Relaxed structures from a DFT study of these cases:
- tetrakis(dimethylamido)hafnium adsorbed on bare NiAl(110)
- the reaction Hf(NMe2)4 → Hf(NMe2)3* + NMe2* (Hf(NMe2)4 = tetrakis(dimethylamido)hafnium) on bare NiAl(110)
- the reaction Hf(NMe2)4 → C8H23HfN4* + H* (by C-H scission; Hf(NMe2)4 = tetrakis(dimethylamido)hafnium) on bare NiAl(110)

They can include metastable forms and reference structures, such as a clean host or a free molecule. Learned potentials proposed many of the starting structures, and made any amorphous part.

A slab (Al32C8H24HfN4Ni32), relaxed in r2SCAN+rVV10 with the first 32 atoms held:
101
Lattice="11.4299 0 0 -5.7149 8.0822 0 0 0 27.5" pbc="T T F"
Al 1.429 0 6
Al 4.286 0 6
Al 7.144 0 6
Al 10.001 0 6
Ni 0 2.021 6
Ni 2.858 2.021 6
Ni 5.715 2.021 6
Ni 8.572 2.021 6
Al -1.429 4.041 6
Al 1.429 4.041 6
Al 4.286 4.041 6
Al 7.144 4.041 6
Ni -2.858 6.062 6
Ni 0 6.062 6
Ni 2.858 6.062 6
Ni 5.715 6.062 6
Ni 0 0 8.021
Ni 2.858 0 8.021
Ni 5.715 0 8.021
Ni 8.572 0 8.021
Al -1.429 2.021 8.021
Al 1.429 2.021 8.021
Al 4.286 2.021 8.021
Al 7.144 2.021 8.021
Ni -2.858 4.041 8.021
Ni 0 4.041 8.021
Ni 2.858 4.041 8.021
Ni 5.715 4.041 8.021
Al -4.286 6.062 8.021
Al -1.429 6.062 8.021
Al 1.429 6.062 8.021
Al 4.286 6.062 8.021
Al 4.291 0.005 10.024
Al 9.998 0.009 10.028
Ni 0.002 2.021 9.991
Ni 2.858 2.016 9.999
Ni 5.757 2.028 10.045
Al -1.428 4.039 10.027
Al 1.428 4.043 10.027
Al 4.29 4.029 10.03
Al 7.14 4.054 10.031
Ni -2.857 6.067 9.999
Ni -0.003 6.062 9.991
Ni 5.673 6.055 10.045
Al -4.291 8.078 10.024
Al 1.431 8.073 10.028
Ni 8.533 2.031 10.052
Ni 2.896 6.051 10.052
Ni 2.858 0 11.922
Ni 5.719 0.011 11.92
Ni 8.572 0 11.914
Ni -2.858 4.043 11.916
Ni 0 4.041 11.931
Ni 2.858 4.039 11.915
Ni 5.711 8.071 11.919
Ni 5.714 4.041 11.984
Al -1.409 2.013 12.073
Al 1.421 2.019 12.108
Al 4.283 2.027 12.068
Al -1.422 6.064 12.108
Al 1.408 6.069 12.073
Al 7.146 6.056 12.068
Al 7.138 2.028 12.475
Al 4.291 6.056 12.475
N 7.149 2.21 14.459
N 4.282 5.871 14.459
H 8.835 3.499 14.606
H 2.598 4.578 14.6
H 5.792 0.592 14.694
H 3.803 1.423 14.66
H 9.219 1.775 14.708
Hf 5.72 4.044 14.673
H 2.212 6.302 14.709
H -3.806 6.671 14.663
H 5.632 7.494 14.694
C 8.483 2.541 14.991
C 2.949 5.535 14.989
H 7.467 0.203 15.057
C 6.705 0.984 15.145
C 4.723 7.096 15.148
H 3.957 7.873 15.066
C 3.609 1.869 15.638
C -3.604 6.223 15.638
H 2.539 2.132 15.663
H -2.534 5.963 15.657
N 4.44 3.028 15.886
N 6.999 5.06 15.887
H 8.462 2.582 16.084
H 2.969 5.49 16.082
H 6.521 1.178 16.209
H 4.913 6.899 16.211
H 3.778 1.089 16.396
H -3.772 7 16.4
C 4.175 3.528 17.225
C 7.27 4.557 17.224
H 6.783 3.595 17.4
H 3.098 3.675 17.382
H -3.082 4.413 17.376
H 4.665 4.488 17.404
H 4.522 2.821 17.994
H 6.923 5.26 17.996

A slab (Al32C8H24HfN4Ni32), relaxed in r2SCAN+rVV10 with the first 32 atoms held:
101
Lattice="11.4299 0 0 -5.7149 8.0822 0 0 0 27.5" pbc="T T F"
Al 1.429 0 6
Al 4.286 0 6
Al 7.144 0 6
Al 10.001 0 6
Ni 0 2.021 6
Ni 2.858 2.021 6
Ni 5.715 2.021 6
Ni 8.572 2.021 6
Al -1.429 4.041 6
Al 1.429 4.041 6
Al 4.286 4.041 6
Al 7.144 4.041 6
Ni -2.858 6.062 6
Ni 0 6.062 6
Ni 2.858 6.062 6
Ni 5.715 6.062 6
Ni 0 0 8.021
Ni 2.858 0 8.021
Ni 5.715 0 8.021
Ni 8.572 0 8.021
Al -1.429 2.021 8.021
Al 1.429 2.021 8.021
Al 4.286 2.021 8.021
Al 7.144 2.021 8.021
Ni -2.858 4.041 8.021
Ni 0 4.041 8.021
Ni 2.858 4.041 8.021
Ni 5.715 4.041 8.021
Al -4.286 6.062 8.021
Al -1.429 6.062 8.021
Al 1.429 6.062 8.021
Al 4.286 6.062 8.021
Al 4.284 0.009 10.028
Al 10.006 0.005 10.024
Ni 0.041 2.028 10.044
Ni 5.718 2.02 9.991
Ni 8.572 2.016 9.999
Al -1.425 4.029 10.031
Al 4.287 4.039 10.027
Al 7.142 4.044 10.027
Al 1.425 4.053 10.031
Ni -0.041 6.054 10.044
Ni 2.858 6.067 10
Ni 5.712 6.062 9.991
Al -4.283 8.073 10.028
Al 1.424 8.078 10.024
Ni 2.819 2.03 10.051
Ni -2.818 6.052 10.051
Ni 0.004 0.012 11.92
Ni 8.572 0 11.923
Ni 2.858 4.043 11.917
Ni 5.715 4.041 11.931
Ni 8.571 4.04 11.915
Ni -2.856 8.081 11.916
Ni -0.004 8.071 11.921
Ni 0 4.041 11.983
Al -1.431 2.028 12.068
Al 4.307 2.013 12.073
Al 7.136 2.019 12.109
Al 1.431 6.055 12.067
Al 4.293 6.064 12.109
Al 7.123 6.07 12.073
Al 1.424 2.027 12.475
Al -1.423 6.054 12.477
N 1.44 2.212 14.46
N -1.434 5.867 14.46
H 3.13 3.499 14.6
H -3.116 4.571 14.595
H 0.083 0.595 14.699
H 9.522 1.425 14.662
H 3.511 1.773 14.701
Hf 0.011 4.044 14.671
H -3.505 6.294 14.709
H 1.918 6.684 14.656
H -0.087 7.492 14.7
C 2.777 2.541 14.987
C -2.767 5.528 14.988
H 1.759 0.205 15.056
C 0.998 0.986 15.147
H -1.764 7.868 15.068
C -0.997 7.092 15.151
C 9.332 1.87 15.642
C 2.116 6.235 15.631
H 8.263 2.132 15.672
H 3.187 5.978 15.653
N -1.266 3.029 15.888
N 1.293 5.069 15.875
H 2.76 2.583 16.08
H -2.748 5.479 16.081
H 0.817 1.18 16.212
H -0.809 6.895 16.214
H 9.505 1.088 16.398
H 1.944 7.009 16.394
C -1.525 3.528 17.229
C 1.563 4.563 17.211
H 1.08 3.599 17.384
H 8.828 3.668 17.392
H 2.642 4.423 17.364
H -1.04 4.491 17.402
H -1.168 2.824 17.997
H 1.211 5.263 17.985

A slab (Al32C8H24HfN4Ni32), relaxed in r2SCAN+rVV10 with the first 32 atoms held:
101
Lattice="11.4299 0 0 -5.7149 8.0822 0 0 0 27.5" pbc="T T F"
Al 1.429 0 6
Al 4.286 0 6
Al 7.144 0 6
Al 10.001 0 6
Ni 0 2.021 6
Ni 2.858 2.021 6
Ni 5.715 2.021 6
Ni 8.572 2.021 6
Al -1.429 4.041 6
Al 1.429 4.041 6
Al 4.286 4.041 6
Al 7.144 4.041 6
Ni -2.858 6.062 6
Ni 0 6.062 6
Ni 2.858 6.062 6
Ni 5.715 6.062 6
Ni 0 0 8.021
Ni 2.858 0 8.021
Ni 5.715 0 8.021
Ni 8.572 0 8.021
Al -1.429 2.021 8.021
Al 1.429 2.021 8.021
Al 4.286 2.021 8.021
Al 7.144 2.021 8.021
Ni -2.858 4.041 8.021
Ni 0 4.041 8.021
Ni 2.858 4.041 8.021
Ni 5.715 4.041 8.021
Al -4.286 6.062 8.021
Al -1.429 6.062 8.021
Al 1.429 6.062 8.021
Al 4.286 6.062 8.021
Al 1.441 0.003 10.04
Al 7.132 0.012 10.02
Al 10.012 -0.001 10.035
Ni 0.016 2.013 10
Ni 2.889 2.026 10.04
Ni 5.66 2.031 10.047
Ni 8.577 2.015 9.995
Al -1.418 4.038 10.015
Al 1.43 4.04 10.023
Al 7.137 4.031 10.034
Al 4.283 4.057 10.02
Ni -0.008 6.064 9.983
Ni 2.867 6.069 10.006
Ni 5.746 6.06 10.048
Al -1.441 8.073 10.029
Ni -2.894 6.05 10.056
Ni 2.872 0.004 11.949
Ni 5.69 0.027 11.918
Ni 8.554 0.017 11.917
Ni -2.823 4.027 11.891
Ni 0.003 4.041 11.926
Ni 2.868 4.042 11.915
Ni 5.677 4.055 11.95
Ni -5.684 8.064 11.937
Al 1.409 6.078 12.049
Al -1.409 2.005 12.105
Al 1.431 2.019 12.101
Al 7.143 2.042 12.061
Al -1.407 6.074 12.085
Al 4.259 6.086 12.125
Al 4.304 2.055 12.512
Al 7.137 6.018 12.45
N 7.138 5.669 14.448
N 4.511 2.31 14.51
H 8.137 3.785 14.507
H 1.966 4.641 14.594
H -2.225 5.174 14.606
Hf 5.211 4.467 14.698
H 5.089 0.29 14.827
H 6.433 1.424 14.75
H 2.464 2.814 14.752
H 1.692 6.366 14.791
H -4.756 7.714 14.777
C -3.206 4.795 14.923
H 3.527 7.872 14.894
C 5.406 1.304 15.109
N 3.694 5.778 15.059
H -3.094 7.256 15.124
C 2.271 5.51 15.173
C -4.136 6.923 15.202
H 2.885 1.201 15.296
C 3.239 2.235 15.253
C 3.942 7.118 15.579
H 5.001 7.32 15.697
H -3.214 4.748 16.014
H 5.398 1.39 16.198
H 1.985 5.366 16.226
H 3.364 2.6 16.281
H -4.371 6.779 16.266
H 7.301 2.773 16.533
H 3.463 7.241 16.56
N 5.664 4.113 16.697
C 6.699 3.281 17.286
H 4.057 5.279 17.42
C 4.888 4.682 17.789
H 6.263 2.51 17.939
H 7.38 3.874 17.916
H 4.475 3.891 18.435
H 5.51 5.322 18.434

A slab (Al32C8H24HfN4Ni32), relaxed in r2SCAN+rVV10 with the first 32 atoms held:
101
Lattice="11.4299 0 0 -5.7149 8.0822 0 0 0 27.5" pbc="T T F"
Al 1.429 0 6
Al 4.286 0 6
Al 7.144 0 6
Al 10.001 0 6
Ni 0 2.021 6
Ni 2.858 2.021 6
Ni 5.715 2.021 6
Ni 8.572 2.021 6
Al -1.429 4.041 6
Al 1.429 4.041 6
Al 4.286 4.041 6
Al 7.144 4.041 6
Ni -2.858 6.062 6
Ni 0 6.062 6
Ni 2.858 6.062 6
Ni 5.715 6.062 6
Ni 0 0 8.021
Ni 2.858 0 8.021
Ni 5.715 0 8.021
Ni 8.572 0 8.021
Al -1.429 2.021 8.021
Al 1.429 2.021 8.021
Al 4.286 2.021 8.021
Al 7.144 2.021 8.021
Ni -2.858 4.041 8.021
Ni 0 4.041 8.021
Ni 2.858 4.041 8.021
Ni 5.715 4.041 8.021
Al -4.286 6.062 8.021
Al -1.429 6.062 8.021
Al 1.429 6.062 8.021
Al 4.286 6.062 8.021
Al 1.425 0.004 10.037
Al 7.15 0.012 10.031
Ni -0.037 2.013 10.04
Ni 2.853 2.014 9.994
Ni 5.716 2.02 9.998
Al 1.423 4.03 10.027
Al 4.284 4.044 10.019
Al 7.146 4.039 10.019
Al -1.423 4.053 10.025
Ni -2.853 6.069 9.992
Ni 0.037 6.07 10.042
Ni 5.713 6.063 9.998
Al -1.426 8.08 10.035
Al 4.281 8.071 10.03
Ni 8.619 2.016 10.054
Ni 2.813 6.068 10.055
Ni 2.858 0 11.94
Ni 11.404 0.009 11.934
Ni -2.855 4.046 11.902
Ni -0.002 4.04 11.915
Ni 2.857 4.036 11.903
Ni 5.715 4.041 11.922
Ni 0.021 8.075 11.93
Ni 8.575 0.003 11.987
Al 1.429 2.019 12.09
Al 4.282 2.018 12.092
Al 7.134 2.02 12.067
Al -4.282 6.064 12.088
Al -1.432 6.062 12.09
Al 4.297 6.061 12.073
Al 9.982 2.032 12.498
Al 1.451 6.054 12.484
N 9.785 1.985 14.478
N 1.632 6.099 14.47
H 5.571 0.974 14.624
H 8.004 3.152 14.616
H 5.992 7.226 14.577
H 1.858 3.99 14.661
H -1.934 4.081 14.718
H 3.375 4.885 14.661
H -0.301 6.936 14.737
Hf 2.876 8.066 14.662
H 0.322 1.238 14.769
C 9.023 3.134 15.005
C 2.339 4.915 14.999
H -0.206 5.199 15.03
H 0.129 2.959 15.105
C -0.356 1.981 15.189
C 0.328 6.148 15.152
H 5.83 5.76 15.545
C 5.883 1.275 15.626
C 5.675 6.851 15.553
H 5.797 2.373 15.677
N 4.293 7.184 15.82
N 7.235 0.843 15.912
H 8.977 3.09 16.098
H 2.327 4.925 16.094
H 0.457 6.338 16.225
H 5.165 0.852 16.345
H -0.498 1.757 16.253
H -5.086 7.277 16.316
C 3.921 6.711 17.142
C 7.595 1.217 17.267
H 4.154 5.643 17.257
H 2.851 6.835 17.329
H 7.385 2.281 17.449
H 8.657 1.056 17.463
H 4.467 7.251 17.93
H 7.021 0.642 18.01

A slab (Al32C8H24HfN4Ni32), relaxed in r2SCAN+rVV10 with the first 32 atoms held:
101
Lattice="11.4299 0 0 -5.7149 8.0822 0 0 0 27.5" pbc="T T F"
Al 1.429 0 6
Al 4.286 0 6
Al 7.144 0 6
Al 10.001 0 6
Ni 0 2.021 6
Ni 2.858 2.021 6
Ni 5.715 2.021 6
Ni 8.572 2.021 6
Al -1.429 4.041 6
Al 1.429 4.041 6
Al 4.286 4.041 6
Al 7.144 4.041 6
Ni -2.858 6.062 6
Ni 0 6.062 6
Ni 2.858 6.062 6
Ni 5.715 6.062 6
Ni 0 0 8.021
Ni 2.858 0 8.021
Ni 5.715 0 8.021
Ni 8.572 0 8.021
Al -1.429 2.021 8.021
Al 1.429 2.021 8.021
Al 4.286 2.021 8.021
Al 7.144 2.021 8.021
Ni -2.858 4.041 8.021
Ni 0 4.041 8.021
Ni 2.858 4.041 8.021
Ni 5.715 4.041 8.021
Al -4.286 6.062 8.021
Al -1.429 6.062 8.021
Al 1.429 6.062 8.021
Al 4.286 6.062 8.021
Al 4.295 0.002 10.033
Al 7.132 0.001 10.008
Ni 0 2.037 9.989
Ni 2.847 1.996 10.003
Ni 5.747 2.023 10.037
Ni 8.544 2.01 10.015
Al 1.435 4.039 10.021
Al 4.285 4.029 10.018
Al 7.149 4.048 10.021
Al -1.429 4.059 10.016
Ni 5.711 6.046 9.984
Ni -2.863 6.091 10.005
Ni 0.03 6.062 10.032
Ni 2.831 6.079 10.023
Al 1.37 0.001 10.134
Al 10.051 0.001 10.087
Ni 5.768 0.001 11.932
Ni 8.516 0.006 11.91
Ni 2.846 4.017 11.906
Ni 5.743 4.031 11.927
Ni -2.865 4.072 11.905
Ni 0.029 4.058 11.923
Ni 2.909 0 11.952
Al -1.444 2.079 11.998
Al 4.277 6.015 12.012
Al 1.422 1.999 12.09
Al 4.298 2.021 12.087
Al -4.294 6.084 12.076
Al -1.411 6.069 12.104
Ni 11.213 0.027 12.464
Al 7.197 2.025 12.463
Al 1.475 6.064 12.474
H 8.992 3.354 14.397
N 10.903 0.038 14.528
H 5.545 1.02 14.547
N 7.474 1.879 14.491
N 1.794 6.167 14.512
Hf 2.98 8.068 14.515
H 1.866 4.055 14.663
H 3.445 4.822 14.656
H -0.636 2.15 14.786
H 5.648 6.061 14.798
H -4.388 7.145 14.827
H -0.075 7.129 14.809
H 0.967 1.465 15.016
C 8.154 3.069 15.041
H 7.467 3.923 15.046
C 2.422 4.93 15.023
C 6.145 1.732 15.12
H 5.614 2.691 15.088
H -0.081 5.4 15.132
C 5.993 7.043 15.13
C -0.103 1.285 15.188
C 0.515 6.317 15.234
H 8.535 2.91 16.053
H 2.421 4.915 16.116
H 6.192 1.387 16.154
H 5.957 7.088 16.225
H -0.284 1.229 16.271
H 0.689 6.515 16.298
H 3.938 6.36 16.462
N 8.595 0.114 16.6
C 3.525 7.044 17.205
H 7.64 1.852 17.344
C 8.123 0.944 17.686
H 2.82 6.462 17.82
H 4.356 7.342 17.864
H 7.401 0.401 18.318
H 8.955 1.241 18.346

A slab (Al32C8H24HfN4Ni32), relaxed in r2SCAN+rVV10 with the first 32 atoms held:
101
Lattice="11.4299 0 0 -5.7149 8.0822 0 0 0 27.5" pbc="T T F"
Al 1.429 0 6
Al 4.286 0 6
Al 7.144 0 6
Al 10.001 0 6
Ni 0 2.021 6
Ni 2.858 2.021 6
Ni 5.715 2.021 6
Ni 8.572 2.021 6
Al -1.429 4.041 6
Al 1.429 4.041 6
Al 4.286 4.041 6
Al 7.144 4.041 6
Ni -2.858 6.062 6
Ni 0 6.062 6
Ni 2.858 6.062 6
Ni 5.715 6.062 6
Ni 0 0 8.021
Ni 2.858 0 8.021
Ni 5.715 0 8.021
Ni 8.572 0 8.021
Al -1.429 2.021 8.021
Al 1.429 2.021 8.021
Al 4.286 2.021 8.021
Al 7.144 2.021 8.021
Ni -2.858 4.041 8.021
Ni 0 4.041 8.021
Ni 2.858 4.041 8.021
Ni 5.715 4.041 8.021
Al -4.286 6.062 8.021
Al -1.429 6.062 8.021
Al 1.429 6.062 8.021
Al 4.286 6.062 8.021
Al 1.426 0.004 10.035
Al 7.149 0.011 10.031
Ni -0.038 2.013 10.04
Ni 2.854 2.014 9.993
Ni 5.719 2.02 9.999
Al 1.423 4.029 10.026
Al 4.284 4.044 10.019
Al 7.147 4.04 10.019
Al -1.424 4.053 10.027
Ni -2.853 6.069 9.993
Ni 0.038 6.07 10.04
Ni 5.712 6.064 9.998
Al -1.425 8.079 10.036
Al 4.28 8.071 10.03
Ni 8.616 2.015 10.055
Ni 2.813 6.067 10.055
Ni 2.859 0.001 11.939
Ni 11.409 0.011 11.93
Ni -2.856 4.047 11.903
Ni 0 4.041 11.917
Ni 2.855 4.037 11.902
Ni 5.715 4.042 11.921
Ni 0.023 8.073 11.932
Ni 8.572 0 11.99
Al 1.43 2.02 12.089
Al 4.283 2.019 12.089
Al 7.133 2.021 12.073
Al -4.283 6.067 12.091
Al -1.43 6.063 12.09
Al 4.297 6.064 12.071
Al 9.978 2.029 12.493
Al 1.45 6.053 12.494
N 9.788 1.985 14.477
N 1.643 6.096 14.477
H 5.46 0.896 14.589
H 3.414 4.917 14.643
H 5.907 7.146 14.615
Hf 8.56 0.008 14.663
H 0.303 1.175 14.749
H 8.029 3.178 14.667
H 1.914 3.995 14.694
H -1.895 4.092 14.676
H -0.312 6.876 14.76
C 9.064 3.159 15.007
C 2.386 4.934 15.006
H 0.179 2.909 15.053
H -0.157 5.147 15.074
C -0.34 1.951 15.165
C 0.347 6.114 15.176
C 5.781 1.25 15.571
H 5.652 2.344 15.58
H 5.698 5.728 15.644
C 5.589 6.823 15.608
N 7.154 0.882 15.84
N 4.225 7.223 15.881
H 9.072 3.143 16.102
H 2.404 4.962 16.1
H -0.473 1.753 16.237
H 0.484 6.322 16.245
H 5.098 0.828 16.324
H 6.287 7.251 16.344
C 7.529 1.318 17.174
C 3.851 6.823 17.226
H 7.299 2.382 17.318
H 8.599 1.188 17.355
H 4.076 5.761 17.394
H 2.783 6.964 17.405
H 6.984 0.757 17.949
H 4.402 7.397 17.987

A slab (Al32C8H24HfN4Ni32), relaxed in r2SCAN+rVV10 with the first 32 atoms held:
101
Lattice="11.4299 0 0 -5.7149 8.0822 0 0 0 27.5" pbc="T T F"
Al 1.429 0 6
Al 4.286 0 6
Al 7.144 0 6
Al 10.001 0 6
Ni 0 2.021 6
Ni 2.858 2.021 6
Ni 5.715 2.021 6
Ni 8.572 2.021 6
Al -1.429 4.041 6
Al 1.429 4.041 6
Al 4.286 4.041 6
Al 7.144 4.041 6
Ni -2.858 6.062 6
Ni 0 6.062 6
Ni 2.858 6.062 6
Ni 5.715 6.062 6
Ni 0 0 8.021
Ni 2.858 0 8.021
Ni 5.715 0 8.021
Ni 8.572 0 8.021
Al -1.429 2.021 8.021
Al 1.429 2.021 8.021
Al 4.286 2.021 8.021
Al 7.144 2.021 8.021
Ni -2.858 4.041 8.021
Ni 0 4.041 8.021
Ni 2.858 4.041 8.021
Ni 5.715 4.041 8.021
Al -4.286 6.062 8.021
Al -1.429 6.062 8.021
Al 1.429 6.062 8.021
Al 4.286 6.062 8.021
Al 7.119 0.001 9.988
Ni 2.884 2.028 9.979
Ni 5.72 2.036 10
Al 1.435 4.04 10.021
Al 7.15 4.045 10.028
Al -1.443 4.052 10.021
Al 4.303 4.058 10.029
Ni -0.014 6.049 9.993
Ni 2.857 6.069 9.994
Al -1.427 8.081 10.009
Al 1.404 0.017 10.095
Al 10.019 0.001 10.071
Ni -0.042 2.029 10.073
Ni 8.59 2.021 10.061
Ni -2.894 6.061 10.062
Ni 5.765 6.086 10.08
Ni 2.924 0.032 11.914
Ni 5.715 0.01 11.923
Ni -0.014 4.035 11.915
Ni 2.874 4.052 11.934
Ni 5.762 4.063 11.947
Ni 2.726 8.034 11.871
Al 1.499 2.05 12.013
Ni 8.57 4.037 12.016
Al 4.277 6.024 12.042
Ni 11.371 0.01 12.127
Al 4.306 2.049 12.107
Al 7.125 2.03 12.094
Al 1.399 6.029 12.075
Al -1.408 6.075 12.072
Al -1.454 2.064 12.238
Al -4.26 6.12 12.403
N 10.48 1.007 13.802
H 3.033 7.823 13.863
H 0.733 2.154 14.432
H 1.906 0.116 14.545
C 9.343 0.399 14.514
Hf -2.886 4.321 14.537
H 0.501 4.485 14.489
N -4.073 6.094 14.521
H 5.755 2.918 14.688
C -0.139 1.641 14.846
H 5.517 5.081 14.796
H -2.332 7.283 14.781
H 8.67 1.17 14.905
H 5.428 6.831 14.915
C -3.396 7.306 15.019
C 6.041 5.965 15.162
H -0.725 2.389 15.398
C 0.193 4.916 15.442
H 3.963 7.869 15.361
H 6.214 1.431 15.518
H 0.55 5.957 15.467
H 0.21 0.899 15.573
C 6.208 2.529 15.603
N -1.242 4.852 15.594
N 7.548 3.055 15.797
H -3.519 7.39 16.105
H 0.701 4.369 16.252
H 6.143 5.893 16.253
H 5.556 2.797 16.448
C -1.641 5.398 16.883
C 8.089 2.552 17.048
H -2.729 5.351 17.022
H -1.34 6.45 16.984
H 8.065 1.453 17.072
H 9.125 2.86 17.187
H -1.187 4.836 17.712
H 7.502 2.906 17.908

A slab (Al32C8H24HfN4Ni32), relaxed in r2SCAN+rVV10 with the first 32 atoms held:
101
Lattice="11.4299 0 0 -5.7149 8.0822 0 0 0 27.5" pbc="T T F"
Al 1.429 0 6
Al 4.286 0 6
Al 7.144 0 6
Al 10.001 0 6
Ni 0 2.021 6
Ni 2.858 2.021 6
Ni 5.715 2.021 6
Ni 8.572 2.021 6
Al -1.429 4.041 6
Al 1.429 4.041 6
Al 4.286 4.041 6
Al 7.144 4.041 6
Ni -2.858 6.062 6
Ni 0 6.062 6
Ni 2.858 6.062 6
Ni 5.715 6.062 6
Ni 0 0 8.021
Ni 2.858 0 8.021
Ni 5.715 0 8.021
Ni 8.572 0 8.021
Al -1.429 2.021 8.021
Al 1.429 2.021 8.021
Al 4.286 2.021 8.021
Al 7.144 2.021 8.021
Ni -2.858 4.041 8.021
Ni 0 4.041 8.021
Ni 2.858 4.041 8.021
Ni 5.715 4.041 8.021
Al -4.286 6.062 8.021
Al -1.429 6.062 8.021
Al 1.429 6.062 8.021
Al 4.286 6.062 8.021
Al 7.129 0.008 10.007
Ni 2.862 2.006 10.013
Ni 5.718 2.03 10.031
Al 1.441 4.017 9.973
Al 4.261 4.042 10.007
Al 7.143 4.031 10.037
Ni -2.842 6.025 10.046
Ni 5.691 6.059 9.993
Al -4.271 8.059 10.015
Al -1.417 8.063 10.026
Al 4.28 8.069 10.021
Ni -0.005 2.013 10.051
Ni 8.588 1.996 10.079
Al -1.431 4.024 10.083
Ni 0.057 6.045 10.054
Ni 2.805 6.053 10.056
Ni 5.746 0.015 11.939
Ni 2.815 4.033 11.939
Ni 0.142 4.055 11.917
Ni 5.614 4.063 11.896
Ni 2.805 8.039 11.922
Ni -2.825 8.052 11.937
Ni 5.723 8.06 11.906
Ni 8.504 4.099 12.01
Al 1.456 1.934 12.079
Al 4.283 2.009 12.115
Al 7.138 2.041 12.147
Al -1.39 6.059 12.07
Al 4.266 6.072 12.099
Al 7.107 6.085 12.063
Al -1.388 1.963 12.231
Al 1.438 6.113 12.533
H 1.442 3.742 12.886
C 8.245 2.994 13.771
H -2.847 4.077 13.833
N 9.393 2.114 14.07
H -5.424 8.024 14.44
H 7.469 2.971 14.542
N 1.529 6.228 14.526
Hf 8.511 0.084 14.62
H -0.337 7.223 14.689
H 5.598 1.233 14.795
H -0.807 3.671 14.773
H 3.176 4.908 14.796
H 1.591 4.154 14.998
H -0.401 5.501 15.045
C -1.177 2.695 15.106
C 2.167 5.07 15.179
C 0.21 6.404 15.156
H -0.312 2.055 15.289
H 6.216 6.514 15.322
C 5.804 7.533 15.395
N 4.386 7.511 15.685
C 5.941 1.433 15.814
N 7.303 0.978 16.017
H 5.852 2.519 15.98
H -1.726 2.83 16.044
H 0.319 6.619 16.226
H -5.07 8.061 16.184
H 2.216 5.217 16.263
H 5.241 0.94 16.505
H 4.493 5.851 16.994
C 4.15 6.896 16.981
H 3.089 6.903 17.241
C 7.746 1.358 17.346
H 8.797 1.115 17.503
H 7.629 2.442 17.503
H 4.691 7.433 17.774
H 7.156 0.856 18.129
